Relaxed surfaces of HgZn2F6 (P-31m)

Miller indices refer to the conventional cell with roughly a = 5.3 Å, c = 4.9 Å. A slab's termination, or an adsorbate's site, needn't be the most stable one. Unless it was free, the lattice is the bulk crystal's, which may come from another functional.

A (10-11) slab (24 F, 4 Hg and 8 Zn atoms), relaxed in r2SCAN+rVV10:
36
Lattice="5.3045 0 0 2.6522 6.6433 0 0 0 26.5364" pbc="T T F"
F 6.959 6.413 7.116
F 3.596 2.532 7.461
Zn 2.851 0.772 7.864
F 4.468 5.61 7.941
Hg 5.315 3.481 8.332
F 1.076 1.387 8.391
Zn 2.737 6.225 8.712
F 1.859 4.362 9.136
F 3.753 0.469 9.626
F 4.286 3.227 10.435
F 3.453 5.923 10.577
Zn 2.62 4.148 11.041
F 1.657 2.375 11.279
Hg 2.636 0.301 11.609
F 6.238 4.836 11.862
Zn 5.275 3.076 12.163
F 4.568 1.218 12.538
F 3.569 3.96 12.838
F 1.735 0.087 13.699
F 6.041 2.829 13.998
Zn 5.334 0.971 14.374
F 7.023 5.854 14.674
Hg 2.668 3.746 14.927
F 3.648 1.672 15.258
Zn 5.337 6.543 15.496
F 4.503 4.767 15.959
F 1.019 0.82 16.101
F 1.551 3.578 16.91
F 6.098 6.329 17.4
Zn 5.219 4.465 17.824
F 4.229 2.66 18.145
Hg 5.294 0.566 18.204
F 3.489 5.08 18.595
Zn 2.454 3.275 18.672
F 1.709 1.514 19.076
F 6.302 4.277 19.421

A (2-1-12) slab (36 F, 6 Hg and 12 Zn atoms), relaxed in r2SCAN+rVV10:
54
Lattice="7.1532 0 0 0 9.1877 0 0 0 25.6545" pbc="T T F"
F 6.58 0 7.233
F 1.635 1.592 8.13
F 1.635 7.596 8.13
Hg 3.16 0 8.406
Zn 6.902 1.427 8.489
Zn 6.902 7.76 8.489
F 4.826 1.583 8.647
F 4.826 7.604 8.647
F 4.314 4.594 8.839
F 6.769 3.097 9.524
F 6.769 6.091 9.524
F 6.935 0 9.924
Zn 4.716 3.084 9.98
Zn 4.716 6.104 9.98
Hg 1.213 4.594 10.169
F 2.722 2.965 10.498
F 2.722 6.223 10.498
F 2.692 0 10.696
F 5.032 4.594 11.359
F 4.839 1.74 11.49
F 4.839 7.448 11.49
Zn 2.863 1.542 11.949
Zn 2.863 7.646 11.949
Hg 6.308 0 12.107
F 0.857 1.638 12.29
F 0.857 7.55 12.29
F 0.597 4.594 12.416
F 3.162 0 13.239
F 2.902 2.956 13.364
F 2.902 6.232 13.364
Hg 4.604 4.594 13.547
Zn 0.895 3.052 13.706
Zn 0.895 6.135 13.706
F 6.073 2.854 14.165
F 6.073 6.334 14.165
F 5.879 0 14.296
F 1.067 4.594 14.959
F 1.036 1.629 15.157
F 1.036 7.559 15.157
Hg 2.546 0 15.486
Zn 6.196 1.51 15.675
F 3.976 4.594 15.73
Zn 6.196 7.678 15.675
F 4.143 1.497 16.131
F 4.143 7.69 16.131
F 6.598 0 16.815
F 6.086 3.011 17.007
F 6.086 6.177 17.007
Zn 4.01 3.166 17.165
Hg 0.598 4.594 17.249
Zn 4.01 6.021 17.165
F 2.123 3.002 17.524
F 2.123 6.186 17.524
F 4.332 4.594 18.421

A (10-12) slab (30 F, 5 Hg and 10 Zn atoms), relaxed in r2SCAN+rVV10:
45
Lattice="5.3045 0 0 0 10.3655 0 0 0 24.5771" pbc="T T F"
F 2.22 0.995 7.014
F 3.038 4.444 7.355
Zn 2.379 2.702 7.807
F 4.218 9.3 7.802
Hg 2.563 6.363 8.093
F 1.674 8.249 8.229
F 0.62 3.139 8.357
Zn 2.665 10.165 8.537
F 4.642 6.782 9.06
F 3.285 1.683 9.225
Zn 5.227 8.737 9.358
F 0.959 0.073 9.543
F 1.69 5.364 9.981
Hg 5.299 2.147 10.231
F 3.497 9.277 10.307
F 4.31 4.306 10.556
Zn 5.29 6.033 10.823
F 0.741 7.9 10.989
F 1.861 2.856 11.37
Zn 2.654 4.707 11.611
F 3.622 6.466 11.88
F 4.347 1.277 12.085
Hg 2.652 8.516 12.289
F 0.958 5.389 12.492
F 1.682 0.2 12.697
Zn 2.651 1.958 12.966
F 3.443 3.809 13.207
F 4.563 9.131 13.589
Zn 0.014 0.632 13.754
F 0.994 2.36 14.022
Hg 0.006 4.519 14.346
F 1.807 7.754 14.27
F 3.614 1.302 14.596
F 4.346 6.592 15.034
Zn 0.078 8.294 15.219
F 2.019 4.982 15.352
F 0.662 10.249 15.518
Zn 2.64 6.866 16.04
F 4.685 3.527 16.22
F 3.631 8.782 16.348
Hg 2.741 0.303 16.484
Zn 2.926 3.964 16.77
F 1.087 7.731 16.775
F 2.267 2.221 17.223
F 3.084 5.671 17.563

A (11-20) slab (24 F, 4 Hg and 8 Zn atoms), relaxed in r2SCAN+rVV10:
36
Lattice="4.799 0 0 0 9.1877 0 0 0 24.0013" pbc="T T F"
F 1.54 4.594 7.063
F 1.155 1.668 7.194
F 1.155 7.52 7.194
Zn 2.179 3.067 8.03
Zn 2.179 6.12 8.03
Hg 0.032 0 8.086
F 3.391 4.594 8.774
F 3.404 1.666 8.852
F 3.404 7.521 8.852
F 1.261 2.944 9.805
F 1.261 6.244 9.805
F 1.322 0 10.036
Zn 2.435 1.53 10.663
Hg 4.721 4.594 10.689
Zn 2.435 7.657 10.663
F 3.547 0 11.371
F 3.475 2.926 11.623
F 3.475 6.262 11.623
F 1.324 1.668 12.379
F 1.324 7.52 12.379
F 1.252 4.594 12.63
Hg 0.078 0 13.312
Zn 2.364 3.063 13.338
Zn 2.364 6.124 13.338
F 3.477 4.594 13.966
F 3.538 1.65 14.197
F 3.538 7.537 14.197
F 1.395 2.927 15.15
F 1.395 6.26 15.15
F 1.408 0 15.228
Hg 4.767 4.594 15.915
Zn 2.62 1.526 15.971
Zn 2.62 7.661 15.971
F 3.644 2.926 16.808
F 3.644 6.261 16.808
F 3.259 0 16.939

A (10-11) slab (36 F, 6 Hg and 12 Zn atoms), relaxed in r2SCAN+rVV10 with the first 18 atoms held:
54
Lattice="5.3045 0 0 2.6522 6.6433 0 0 0 33.1734" pbc="T T F"
F 1.7 0.097 13.707
F 6.052 2.81 14.021
Zn 5.304 0.965 14.374
F 7.004 5.844 14.642
Hg 2.652 3.757 14.927
F 3.605 1.669 15.212
Zn 5.304 6.549 15.481
F 4.557 4.704 15.834
F 0.952 0.774 16.148
F 1.7 3.563 17.025
F 6.052 6.277 17.339
Zn 5.304 4.431 17.693
F 4.352 2.668 17.961
Hg 5.304 0.58 18.246
F 3.605 5.136 18.531
Zn 2.652 3.372 18.799
F 1.905 1.527 19.152
F 6.257 4.241 19.466
F 6.967 6.414 7.123
F 3.605 2.531 7.465
Zn 2.859 0.771 7.872
F 4.474 5.611 7.95
Hg 5.321 3.481 8.339
F 1.083 1.388 8.394
Zn 2.743 6.227 8.72
F 1.867 4.362 9.144
F 3.76 0.47 9.635
F 4.297 3.23 10.439
F 3.46 5.927 10.585
Zn 2.629 4.149 11.045
F 1.665 2.376 11.295
Hg 2.637 0.299 11.619
F 6.246 4.837 11.871
Zn 5.283 3.08 12.172
F 4.565 1.224 12.529
F 3.583 3.966 12.834
F 4.374 0.371 20.34
F 3.392 3.113 20.644
Zn 2.674 1.257 21.002
F 4.363 6.143 21.303
Hg 5.319 4.038 21.554
F 0.987 1.961 21.878
Zn 5.327 0.188 22.128
F 7.149 5.053 22.589
F 3.66 1.107 22.735
F 4.197 3.867 23.539
F 3.438 6.618 24.03
Zn 2.561 4.753 24.454
Hg 2.636 0.856 24.834
F 1.569 2.949 24.779
F 6.135 5.37 25.223
Zn 5.098 3.566 25.301
F 4.352 1.806 25.708
F 3.642 4.567 26.051
